Relaxed structures: Fm-3m TiN(100) on P63/mmc Li3As(0001)

9 cells of TiN(100) on 5 of Li3As(0001), with [001] along [11-20]; the film is strained by +2.6% and −1.2% in the plane and +0.0% along its normal. The learned potential PET-MAD placed the film on the substrate, for up to three pairs of terminations. DFT then relaxed up to 6 Å on each side of the interface, with the rest of the substrate held and the rest of the film rigid, and the same atoms of each slab alone.

The interface (30 As, 90 Li, 54 N and 54 Ti atoms), relaxed in r2SCAN+rVV10:
228
Lattice="4.3449 0 0 -2.1725 18.8142 0 0 0 48" pbc="T T F"
Li 2.174 1.254 6.918
Li 0.002 5.017 6.918
Li 2.174 8.78 6.918
Li 0.002 12.543 6.918
Li 2.174 16.306 6.918
As 0 2.508 8.064
As 2.173 6.271 8.064
As 0 10.034 8.064
As 2.173 13.797 8.064
As 0 17.56 8.064
Li 4.344 -0.001 8.181
Li 2.172 3.762 8.181
Li -0.001 7.524 8.181
Li 2.172 11.287 8.181
Li -0.001 15.05 8.181
Li 2.169 1.252 9.409
Li -0.003 5.015 9.409
Li 2.169 8.778 9.409
Li -0.003 12.54 9.409
Li 2.169 16.303 9.409
Li -0.004 2.509 10.67
Li 2.169 6.271 10.67
Li -0.004 10.034 10.67
Li 2.169 13.797 10.67
Li -0.004 17.56 10.67
Li 0 0 11.949
As 2.172 1.254 11.949
Li 2.172 3.763 11.949
As 0 5.017 11.949
Li 0 7.526 11.949
As 2.172 8.78 11.949
Li 2.172 11.289 11.949
As 0 12.543 11.949
Li 0 15.051 11.949
As 2.173 16.306 11.949
Li 0 2.509 13.234
Li 2.172 6.271 13.234
Li 0 10.034 13.234
Li 2.172 13.797 13.234
Li 0 17.56 13.234
Li 2.172 1.254 14.539
Li 0 5.017 14.539
Li 2.172 8.78 14.539
Li 0 12.543 14.539
Li 2.173 16.306 14.539
Li 0 0 15.823
As 0 2.509 15.823
Li 2.172 3.763 15.823
As 2.172 6.271 15.823
Li 0 7.526 15.823
As 0 10.034 15.823
Li 2.172 11.289 15.823
As 2.172 13.797 15.823
Li 0 15.051 15.823
As 0 17.56 15.823
Li 2.172 1.254 17.108
Li 0 5.017 17.108
Li 2.172 8.78 17.108
Li 0 12.543 17.108
Li 2.173 16.306 17.108
Li 0 2.509 18.413
Li 2.172 6.271 18.413
Li 0 10.034 18.413
Li 2.172 13.797 18.413
Li 0 17.56 18.413
Li 0 0 19.697
As 2.172 1.254 19.697
Li 2.172 3.763 19.697
As 0 5.017 19.697
Li 0 7.526 19.697
As 2.172 8.78 19.697
Li 2.172 11.289 19.697
As 0 12.543 19.697
Li 0 15.051 19.697
As 2.173 16.306 19.697
Li 0 2.509 20.982
Li 2.172 6.271 20.982
Li 0 10.034 20.982
Li 2.172 13.797 20.982
Li 0 17.56 20.982
Li 2.172 1.254 22.287
Li 0 5.017 22.287
Li 2.172 8.78 22.287
Li 0 12.543 22.287
Li 2.173 16.306 22.287
Li 0 0 23.571
As 0 2.509 23.571
Li 2.172 3.763 23.571
As 2.172 6.271 23.571
Li 0 7.526 23.571
As 0 10.034 23.571
Li 2.172 11.289 23.571
As 2.172 13.797 23.571
Li 0 15.051 23.571
As 0 17.56 23.571
Li -0.001 5.08 24.818
Li 2.171 8.72 24.824
Li -0.002 12.73 24.826
Li 2.171 16.308 24.827
Li 2.171 1.303 24.861
Li -0.003 10.142 26.07
Li 2.17 5.836 26.207
Li 2.169 11.461 26.248
Li -0.002 17.133 26.155
Li -0.002 2.832 26.284
Li 2.169 14.051 26.517
Li 4.341 0.016 26.745
Li -0.004 7.669 26.971
As 2.168 9.164 27.303
As -0.004 12.473 27.328
As 2.168 1.398 27.387
As -0.003 5.214 27.515
As 2.17 16.446 27.503
Li -0.004 14.835 28.155
Li 2.168 3.831 28.284
Li 2.168 7.085 28.506
Li -0.005 10.02 28.49
Li 2.168 11.917 28.544
Li -0.005 17.964 28.5
Li -0.005 1.675 28.593
N -0.005 1.513 30.497
N 2.167 3.624 30.48
N 2.167 7.712 30.499
N -0.006 9.856 30.471
N 2.167 11.975 30.478
N -0.006 14.111 30.484
N -0.006 18.202 30.504
Ti 2.167 1.508 30.557
Ti 2.167 9.792 30.587
Ti -0.006 12.037 30.576
Ti -0.006 3.685 30.65
N -0.006 5.694 30.659
Ti 2.166 5.662 30.744
Ti -0.005 7.718 30.692
Ti 2.166 14.124 30.674
Ti -0.006 16.142 30.728
N 2.167 16.142 30.656
Ti 2.167 18.16 30.656
Ti -0.006 1.512 32.627
N 2.167 1.508 32.607
N -0.006 3.593 32.645
Ti -0.006 9.896 32.62
N 2.167 9.872 32.608
Ti 2.166 11.942 32.617
N -0.006 11.963 32.606
N 2.166 14.049 32.643
N 2.167 18.24 32.643
Ti 2.167 3.558 32.672
Ti -0.005 5.68 32.733
N 2.167 5.682 32.691
N -0.006 7.784 32.653
Ti 2.166 7.796 32.681
Ti -0.006 14.034 32.678
N -0.005 16.148 32.682
Ti 2.167 16.151 32.729
Ti -0.006 18.27 32.669
Ti 2.168 1.509 34.724
Ti -0.006 3.596 34.74
Ti -0.005 7.787 34.74
Ti 2.168 9.871 34.714
Ti -0.005 11.963 34.714
Ti 2.167 14.049 34.738
Ti 2.167 18.236 34.738
N -0.004 1.51 34.764
N 2.167 3.599 34.778
N -0.005 5.692 34.808
Ti 2.168 5.691 34.757
N 2.167 7.784 34.784
N -0.005 9.875 34.758
N 2.168 11.96 34.757
N -0.005 14.051 34.78
Ti -0.005 16.143 34.754
N 2.167 16.142 34.806
N -0.006 18.235 34.778
N 2.169 1.51 36.847
N -0.004 3.6 36.847
N 2.169 5.691 36.847
N -0.004 7.781 36.847
N 2.169 9.872 36.847
N -0.004 11.962 36.847
N 2.169 14.053 36.847
N -0.004 16.143 36.847
N 2.169 18.233 36.847
Ti -0.006 1.511 36.876
Ti 2.166 3.601 36.876
Ti -0.006 5.691 36.876
Ti 2.166 7.782 36.876
Ti -0.006 9.873 36.876
Ti 2.166 11.963 36.876
Ti -0.006 14.053 36.876
Ti 2.166 16.144 36.876
Ti -0.006 18.234 36.876
N -0.003 1.508 38.972
Ti 2.168 1.508 38.952
Ti -0.004 3.599 38.952
N 2.169 3.599 38.972
N -0.003 5.689 38.972
Ti 2.168 5.689 38.952
Ti -0.004 7.78 38.952
N 2.169 7.779 38.972
N -0.003 9.87 38.972
Ti 2.168 9.87 38.952
Ti -0.004 11.961 38.952
N 2.169 11.96 38.972
N -0.003 14.051 38.972
Ti 2.168 14.051 38.952
Ti -0.004 16.142 38.952
N 2.169 16.141 38.972
N -0.003 18.232 38.972
Ti 2.168 18.232 38.952
Ti -0.002 1.508 40.946
Ti 2.17 3.598 40.946
Ti -0.002 5.689 40.946
Ti 2.17 7.779 40.946
Ti -0.002 9.87 40.946
Ti 2.17 11.96 40.946
Ti -0.002 14.051 40.946
Ti 2.17 16.141 40.946
Ti -0.002 18.232 40.946
N 2.171 1.51 41.123
N -0.001 3.6 41.123
N 2.171 5.691 41.123
N -0.001 7.781 41.123
N 2.171 9.872 41.123
N -0.001 11.962 41.123
N 2.171 14.053 41.123
N -0.001 16.143 41.123
N 2.171 18.233 41.123

The strained slab of Fm-3m TiN(100) alone (54 N and 54 Ti atoms), relaxed in r2SCAN+rVV10:
108
Lattice="4.3449 0 0 -2.1725 18.8142 0 0 0 24" pbc="T T F"
N -0.006 1.518 6.699
N 2.167 3.608 6.699
N -0.006 5.699 6.699
N 2.167 7.789 6.699
N -0.006 9.88 6.699
N 2.167 11.97 6.699
N -0.006 14.061 6.699
N 2.167 16.151 6.699
N -0.006 18.242 6.699
Ti 2.167 1.518 6.865
Ti -0.006 3.608 6.865
Ti 2.167 5.699 6.865
Ti -0.006 7.789 6.865
Ti 2.167 9.88 6.865
Ti -0.006 11.97 6.865
Ti 2.167 14.06 6.865
Ti -0.006 16.151 6.865
Ti 2.167 18.242 6.865
N 2.167 1.518 8.834
N -0.005 3.609 8.834
N 2.167 5.699 8.834
N -0.005 7.789 8.834
N 2.167 9.88 8.834
N -0.006 11.97 8.834
N 2.167 14.061 8.834
N -0.006 16.151 8.834
N 2.167 18.242 8.834
Ti -0.006 1.518 8.878
Ti 2.167 3.609 8.878
Ti -0.006 5.699 8.878
Ti 2.167 7.789 8.878
Ti -0.006 9.88 8.878
Ti 2.167 11.97 8.878
Ti -0.005 14.061 8.878
Ti 2.167 16.151 8.878
Ti -0.005 18.242 8.878
Ti 2.167 1.518 10.927
Ti -0.005 3.608 10.927
Ti 2.167 5.699 10.927
Ti -0.005 7.789 10.927
Ti 2.167 9.88 10.927
Ti -0.005 11.97 10.927
Ti 2.167 14.06 10.927
Ti -0.005 16.151 10.927
Ti 2.167 18.242 10.927
N -0.005 1.518 10.978
N 2.167 3.608 10.978
N -0.005 5.699 10.978
N 2.167 7.789 10.978
N -0.006 9.88 10.978
N 2.167 11.97 10.977
N -0.006 14.061 10.978
N 2.168 16.151 10.977
N -0.006 18.242 10.978
N 2.169 1.518 13.042
N -0.004 3.608 13.042
N 2.169 5.699 13.042
N -0.004 7.789 13.042
N 2.169 9.88 13.042
N -0.004 11.97 13.042
N 2.169 14.061 13.042
N -0.004 16.151 13.042
N 2.169 18.242 13.042
Ti -0.007 1.519 13.071
Ti 2.166 3.609 13.071
Ti -0.007 5.7 13.071
Ti 2.166 7.79 13.071
Ti -0.007 9.881 13.071
Ti 2.166 11.971 13.071
Ti -0.007 14.062 13.071
Ti 2.166 16.152 13.071
Ti -0.007 18.242 13.071
Ti 2.168 1.516 15.147
Ti -0.005 3.607 15.147
Ti 2.168 5.697 15.147
Ti -0.005 7.788 15.147
Ti 2.168 9.878 15.147
Ti -0.005 11.969 15.147
Ti 2.168 14.059 15.147
Ti -0.005 16.15 15.147
Ti 2.168 18.24 15.147
N -0.003 1.516 15.167
N 2.169 3.607 15.167
N -0.003 5.697 15.167
N 2.169 7.788 15.167
N -0.003 9.878 15.167
N 2.169 11.969 15.167
N -0.003 14.059 15.167
N 2.169 16.15 15.167
N -0.003 18.24 15.167
Ti -0.002 1.516 17.141
Ti 2.17 3.606 17.141
Ti -0.002 5.697 17.141
Ti 2.17 7.787 17.141
Ti -0.002 9.878 17.141
Ti 2.17 11.968 17.141
Ti -0.002 14.059 17.141
Ti 2.17 16.149 17.141
Ti -0.002 18.24 17.141
N 2.171 1.518 17.318
N -0.001 3.608 17.318
N 2.171 5.699 17.318
N -0.002 7.789 17.318
N 2.171 9.88 17.318
N -0.001 11.97 17.318
N 2.171 14.061 17.318
N -0.001 16.151 17.318
N 2.171 18.242 17.318
